Relaxed structures: Immm RbO(001) on Fm-3m HfO2(110)

3 cells of RbO(001) on 4 of HfO2(110), with [110] along [1-10]; the film is strained by −0.6% and −2.2% in the plane and +1.3% along its normal. The learned potential PET-MAD placed the film on the substrate, for up to three pairs of terminations. DFT then relaxed up to 6 Å on each side of the interface, with the rest of the substrate held and the rest of the film rigid, and the same atoms of each slab alone.

The interface (44 Hf, 124 O and 36 Rb atoms), relaxed in r2SCAN+rVV10:
204
Lattice="7.1247 0 0 0 10.0759 0 0 0 56" pbc="T T F"
O 1.782 1.212 7.202
O 5.344 1.212 7.202
O 1.782 3.824 7.199
O 5.344 3.824 7.199
O 1.782 6.25 7.202
O 5.344 6.25 7.202
O 1.782 8.862 7.199
O 5.344 8.862 7.199
Hf 0.001 5.034 7.456
Hf 3.563 5.034 7.456
Hf 0.001 10.072 7.456
Hf 3.563 10.072 7.456
Hf 1.783 2.517 8.854
Hf 5.345 2.517 8.854
Hf 1.783 7.554 8.854
Hf 5.345 7.554 8.854
O 0.001 1.262 9.026
O 3.563 1.262 9.026
O 0.002 3.763 9.025
O 3.564 3.763 9.025
O 0.001 6.3 9.026
O 3.563 6.3 9.026
O 0.002 8.801 9.025
O 3.564 8.801 9.025
O 1.782 1.262 10.806
O 5.344 1.262 10.806
O 1.782 3.783 10.806
O 5.344 3.783 10.806
O 1.782 6.3 10.806
O 5.344 6.3 10.806
O 1.782 8.821 10.806
O 5.344 8.821 10.806
Hf 3.561 0 10.878
Hf 7.124 0 10.878
Hf 3.561 5.038 10.878
Hf 7.124 5.038 10.878
O 0 1.259 12.591
O 3.562 1.259 12.591
Hf 1.781 2.519 12.591
Hf 5.343 2.519 12.591
O 0 3.779 12.591
O 3.562 3.779 12.591
O 0 6.297 12.591
O 3.562 6.297 12.591
Hf 1.781 7.557 12.591
Hf 5.343 7.557 12.591
O 0 8.816 12.591
O 3.562 8.816 12.591
Hf 0 0 14.373
Hf 3.562 0 14.373
O 1.781 1.259 14.373
O 5.343 1.259 14.373
O 1.781 3.779 14.373
O 5.343 3.779 14.373
Hf 0 5.038 14.373
Hf 3.562 5.038 14.373
O 1.781 6.297 14.373
O 5.343 6.297 14.373
O 1.781 8.816 14.373
O 5.343 8.816 14.373
O 0 1.259 16.154
O 3.562 1.259 16.154
Hf 1.781 2.519 16.154
Hf 5.343 2.519 16.154
O 0 3.779 16.154
O 3.562 3.779 16.154
O 0 6.297 16.154
O 3.562 6.297 16.154
Hf 1.781 7.557 16.154
Hf 5.343 7.557 16.154
O 0 8.816 16.154
O 3.562 8.816 16.154
Hf 0 0 17.935
Hf 3.562 0 17.935
O 1.781 1.259 17.935
O 5.343 1.259 17.935
O 1.781 3.779 17.935
O 5.343 3.779 17.935
Hf 0 5.038 17.935
Hf 3.562 5.038 17.935
O 1.781 6.297 17.935
O 5.343 6.297 17.935
O 1.781 8.816 17.935
O 5.343 8.816 17.935
O 0 1.259 19.716
O 3.562 1.259 19.716
Hf 1.781 2.519 19.716
Hf 5.343 2.519 19.716
O 0 3.779 19.716
O 3.562 3.779 19.716
O 0 6.297 19.716
O 3.562 6.297 19.716
Hf 1.781 7.557 19.716
Hf 5.343 7.557 19.716
O 0 8.816 19.716
O 3.562 8.816 19.716
Hf -0.001 0.024 21.406
Hf 3.563 0.031 21.406
O 1.779 4.05 21.438
O 5.344 4.048 21.443
Hf 3.562 5.066 21.404
Hf 7.124 5.069 21.404
O 1.783 9.085 21.446
O 5.342 9.087 21.438
O 1.782 1.518 21.572
O 5.339 1.518 21.574
O 1.779 6.558 21.574
O 5.345 6.558 21.575
O -0.001 0.823 23.354
O 3.555 0.806 23.364
O 0.001 3.299 23.401
O 3.554 3.3 23.378
O 3.563 5.856 23.356
O 7.121 5.853 23.36
O 3.567 8.332 23.409
O 7.12 8.348 23.387
Hf 1.782 2.139 23.621
Hf 5.335 2.151 23.624
Hf 1.774 7.196 23.625
Hf 5.35 7.185 23.634
Hf 0.006 4.611 24.933
Hf 3.547 4.612 24.916
Hf 3.569 9.639 24.948
Hf 7.114 9.674 24.931
O 1.783 0.856 25.198
O 5.332 0.856 25.184
O 1.772 5.892 25.191
O 5.349 5.894 25.208
O 1.791 3.472 25.263
O 5.326 3.486 25.255
O 1.766 8.52 25.256
O 5.359 8.516 25.267
Rb 2.523 1.829 27.952
Rb 0.426 8.042 28.03
Rb 4.962 5.099 28.164
O 0.796 0.33 29.383
O 2.063 9.632 29.456
O 4.34 2.965 29.649
O 3.133 3.842 29.622
O 6.775 6.215 29.737
O 5.603 7.135 29.71
Rb 6.168 1.684 31.187
Rb 3.798 8.421 31.241
Rb 2.561 1.641 31.294
Rb 1.426 5.046 31.335
Rb 0.256 8.454 31.349
Rb 4.947 5.015 31.451
O 4.369 0.468 33.045
O 0.844 2.911 33.081
O 6.749 3.774 33.083
O 3.213 6.332 33.107
O 1.994 7.195 33.097
O 5.591 9.683 33.051
Rb 6.169 1.703 34.804
Rb 1.419 5.062 34.804
Rb 3.794 8.42 34.804
Rb 2.607 1.703 34.891
Rb 4.982 5.061 34.891
Rb 0.232 8.42 34.891
O 0.799 0.443 36.628
O 4.424 2.967 36.624
O 3.174 3.802 36.628
O 6.799 6.325 36.624
O 5.548 7.16 36.628
O 2.049 9.684 36.624
Rb 2.607 1.703 38.362
Rb 6.169 1.703 38.449
Rb 1.42 5.061 38.449
Rb 4.982 5.062 38.362
Rb 0.232 8.42 38.362
Rb 3.795 8.42 38.449
O 4.361 0.443 40.187
O 0.862 2.967 40.183
O 6.736 3.802 40.187
O 3.237 6.325 40.183
O 1.986 7.16 40.187
O 5.612 9.684 40.183
Rb 6.169 1.703 41.921
Rb 1.419 5.062 41.921
Rb 3.794 8.42 41.921
Rb 2.607 1.703 42.008
Rb 4.982 5.061 42.008
Rb 0.232 8.42 42.008
O 0.808 0.457 43.728
O 4.41 2.947 43.723
O 3.183 3.816 43.728
O 6.785 6.306 43.723
O 5.558 7.175 43.728
O 2.035 9.665 43.723
Rb 2.605 1.702 45.526
Rb 6.164 1.699 45.464
Rb 1.414 5.058 45.464
Rb 4.98 5.06 45.526
Rb 0.23 8.419 45.526
Rb 3.789 8.416 45.464
O 4.364 0.457 47.205
O 0.846 2.941 47.2
O 6.739 3.815 47.205
O 3.221 6.299 47.2
O 1.989 7.174 47.205
O 5.596 9.658 47.2
Rb 6.173 1.696 48.774
Rb 1.423 5.054 48.774
Rb 3.798 8.413 48.774

The strained slab of Immm RbO(001) alone (36 O and 36 Rb atoms), relaxed in r2SCAN+rVV10:
72
Lattice="7.1247 0 0 0 10.0759 0 0 0 34.56" pbc="T T F"
Rb 2.624 1.68 6.939
Rb 4.964 5.063 6.943
Rb 0.175 8.447 6.94
O 0.788 0.469 8.467
O 4.394 2.951 8.477
O 3.163 3.81 8.466
O 6.756 6.321 8.469
O 5.524 7.181 8.475
O 2.005 9.662 8.47
Rb 6.164 1.726 10.15
Rb 1.41 5.085 10.14
Rb 3.78 8.443 10.15
Rb 2.585 1.71 10.25
Rb 4.959 5.069 10.252
Rb 0.209 8.427 10.251
O 4.364 0.483 11.961
O 0.837 2.98 11.962
O 6.74 3.843 11.959
O 3.208 6.336 11.961
O 1.987 7.199 11.96
O 5.585 9.696 11.963
Rb 6.163 1.734 13.686
Rb 1.413 5.092 13.686
Rb 3.788 8.451 13.686
Rb 2.601 1.733 13.773
Rb 4.976 5.092 13.773
Rb 0.226 8.45 13.773
O 0.792 0.473 15.51
O 4.418 2.997 15.506
O 3.167 3.832 15.51
O 6.793 6.356 15.506
O 5.542 7.191 15.51
O 2.043 9.714 15.506
Rb 2.601 1.734 17.245
Rb 4.976 5.092 17.245
Rb 0.226 8.451 17.245
Rb 6.163 1.733 17.331
Rb 1.413 5.092 17.331
Rb 3.788 8.45 17.331
O 4.355 0.473 19.069
O 0.856 2.997 19.065
O 6.73 3.832 19.069
O 3.231 6.356 19.065
O 1.98 7.191 19.069
O 5.605 9.714 19.065
Rb 6.163 1.734 20.803
Rb 1.413 5.092 20.803
Rb 3.788 8.451 20.803
Rb 2.601 1.733 20.89
Rb 4.976 5.092 20.89
Rb 0.226 8.45 20.89
O 0.802 0.488 22.61
O 4.404 2.978 22.605
O 3.177 3.846 22.61
O 6.779 6.336 22.605
O 5.551 7.205 22.61
O 2.029 9.695 22.605
Rb 6.158 1.73 24.345
Rb 1.408 5.088 24.345
Rb 3.783 8.447 24.345
Rb 2.599 1.732 24.408
Rb 4.974 5.091 24.408
Rb 0.224 8.449 24.408
O 4.357 0.487 26.087
O 0.84 2.971 26.082
O 6.732 3.846 26.087
O 3.215 6.33 26.082
O 1.983 7.204 26.087
O 5.59 9.688 26.082
Rb 6.167 1.726 27.656
Rb 1.417 5.084 27.656
Rb 3.792 8.443 27.656
